Relaxed point defects in Y2Tm3Pd2Tl (I-42m)

Each is one defect in a periodic cell, named by the atoms that it adds and removes. Nearby atoms may have rearranged, and its site needn't be the most stable one. Unless it was free, the lattice is the bulk crystal's, which may come from another functional.

One interstitial H atom (HPd4Tl2Tm6Y4), relaxed in r2SCAN with the lattice free:
17
Lattice="-7.7475 0 0 0 -7.7475 0 3.8738 3.8737 6.7245" pbc="T T T"
Y -6.492 -6.502 1.423
Y -1.233 -1.243 1.423
Tm -2.662 -5.073 1.517
Tm -5.063 -2.672 1.517
Pd -4.907 -4.917 3.359
Tm 0.011 -3.872 3.355
Pd -2.818 -2.828 3.359
Pd 1.055 -1.043 3.351
Tm -3.863 0.001 3.355
Pd -1.033 1.046 3.351
Tm -1.189 -1.199 5.193
Tm 1.212 1.202 5.193
Y 2.641 -2.628 5.287
Y -2.618 2.631 5.287
H -3.863 -3.872 6.717
Tl 0.011 -3.872 6.717
Tl -3.863 0.001 6.717
